Relaxed crystal structures

Sr10CoFe4Mo5O30 (P-1), relaxed in r2SCAN+U:
{"group": "P-1", "cell": {"a": 7.866, "b": 9.668, "c": 9.802, "alpha": 81.57, "beta": 66.35, "gamma": 65.97}, "sites": [["Sr", "2i", 0.0492, 0.101, 0.2981], ["Sr", "2i", 0.1463, 0.2998, 0.9016], ["Sr", "2i", 0.2506, 0.5008, 0.5005], ["Sr", "2i", 0.3504, 0.6993, 0.0978], ["Sr", "2i", 0.4469, 0.8991, 0.7023], ["Co", "1a", 0, 0, 0], ["Fe", "2i", 0.1997, 0.3994, 0.2017], ["Fe", "2i", 0.4008, 0.8008, 0.3986], ["Mo", "1d", 0.5, 0, 0], ["Mo", "2i", 0.0998, 0.1992, 0.5998], ["Mo", "2i", 0.2997, 0.5995, 0.7997], ["O", "2i", 0.0045, 0.6062, 0.3048], ["O", "2i", 0.0338, 0.635, 0.8178], ["O", "2i", 0.0539, 0.1066, 0.7926], ["O", "2i", 0.144, 0.2959, 0.4114], ["O", "2i", 0.1691, 0.7681, 0.3793], ["O", "2i", 0.1965, 0.7934, 0.8953], ["O", "2i", 0.1985, 0.0099, 0.5056], ["O", "2i", 0.2373, 0.0306, 0.0172], ["O", "2i", 0.2532, 0.5072, -0.0075], ["O", "2i", 0.3455, 0.6961, 0.6078], ["O", "2i", 0.3669, 0.1662, 0.5827], ["O", "2i", 0.3944, 0.1946, 0.0978], ["O", "2i", 0.3963, 0.4084, 0.7068], ["O", "2i", 0.435, 0.4335, 0.2205], ["O", "2i", 0.4546, 0.9052, 0.1901]]}

Sr2CoWO6 (P21/c), relaxed in r2SCAN+U:
{"group": "P2_1/n", "cell": {"a": 5.621, "b": 5.612, "c": 7.926, "beta": 90.11}, "sites": [["Sr", "4e", 0.9969, 0.0198, 0.2499], ["Co", "2c", 0.5, 0, 0.5], ["W", "2b", 0.5, 0, 0], ["O", "4e", 0.053, 0.4922, 0.2609], ["O", "4e", 0.714, 0.2635, 0.0285], ["O", "4e", 0.2381, 0.2164, 0.9733]]}

Zn3CoO4 (Pmn21), relaxed in r2SCAN+U:
{"group": "Pmn2_1", "cell": {"a": 6.484, "b": 5.616, "c": 5.215}, "sites": [["Co", "2a", 0, 0.8337, 0], ["Zn", "2a", 0, 0.1677, 0.5002], ["Zn", "4b", 0.2501, 0.3337, 0], ["O", "2a", 0, 0.834, 0.3831], ["O", "2a", 0, 0.169, 0.8795], ["O", "4b", 0.2487, 0.3342, 0.3792]]}

CoRh2O4 (Fd-3m), relaxed in r2SCAN+U:
{"group": "Fd-3m", "origin": 2, "cell": {"a": 8.528}, "sites": [["Co", "8a", 0.125, 0.125, 0.125], ["Rh", "16d", 0.5, 0.5, 0.5], ["O", "32e", 0.2601, 0.2601, 0.2601]]}

CoMnSiO4 (Pnma), relaxed in r2SCAN+U:
{"group": "Pbnm", "cell": {"a": 4.813, "b": 10.57, "c": 6.141}, "sites": [["Co", "4a", 0, 0, 0], ["Mn", "4c", 0.9865, 0.2786, 0.25], ["Si", "4c", 0.4228, 0.0906, 0.25], ["O", "4c", 0.7602, 0.0871, 0.25], ["O", "4c", 0.2246, 0.449, 0.25], ["O", "8d", 0.2818, 0.1588, 0.0374]]}

CoMnO2 (R-3m), relaxed in r2SCAN+U:
{"group": "R-3m", "cell": {"a": 3.085, "c": 14.972}, "sites": [["Mn", "3a", 0, 0, 0], ["Co", "3b", 0, 0, 0.5], ["O", "6c", 0, 0, 0.247]]}

Ba2CoMoO6 (Fm-3m), relaxed in r2SCAN+U:
{"group": "Fm-3m", "cell": {"a": 8.104}, "sites": [["Ba", "8c", 0.25, 0.25, 0.25], ["Co", "4a", 0, 0, 0], ["Mo", "4b", 0.5, 0.5, 0.5], ["O", "24e", 0.2623, 0, 0]]}

Na2CoSiO4 (Pc), relaxed in r2SCAN+U:
{"group": "Pn", "cell": {"a": 6.993, "b": 5.497, "c": 5.245, "beta": 89.87}, "sites": [["Co", "2a", 0, 0.8141, 0], ["Si", "2a", 0.2461, 0.3136, 0.0045], ["Na", "2a", 0.4924, 0.818, -0.0104], ["Na", "2a", 0.7478, 0.327, -0.0146], ["O", "2a", 0.9399, 0.7913, 0.3685], ["O", "2a", 0.2717, 0.29, 0.3136], ["O", "2a", 0.5539, 0.8387, 0.4213], ["O", "2a", 0.72, 0.3991, 0.4258]]}

Ba3CoTa2O9 (P-3m1), relaxed in r2SCAN+U:
{"group": "P-3m1", "cell": {"a": 5.781, "c": 7.12}, "sites": [["Ba", "1a", 0, 0, 0], ["Ba", "2d", "1/3", "2/3", 0.6614], ["Co", "1b", 0, 0, 0.5], ["Ta", "2d", "1/3", "2/3", 0.1755], ["O", "3e", 0.5, 0, 0], ["O", "6i", 0.1724, 0.8276, 0.3237]]}

CoMnO2 (Pna21), relaxed in r2SCAN+U:
{"group": "Pna2_1", "cell": {"a": 5.749, "b": 6.574, "c": 5.339}, "sites": [["Co", "4a", 0.0815, 0.1259, 0], ["Mn", "4a", 0.0917, 0.6229, 0.0005], ["O", "4a", 0.0736, 0.1219, 0.3727], ["O", "4a", 0.0891, 0.6292, 0.3856]]}

CoMnO2 (I-42d), relaxed in r2SCAN+U:
{"group": "I-42d", "cell": {"a": 4.617, "c": 9.4}, "sites": [["Co", "4a", 0, 0, 0], ["Mn", "4b", 0, 0, 0.5], ["O", "8d", 0.2389, 0.25, 0.125]]}
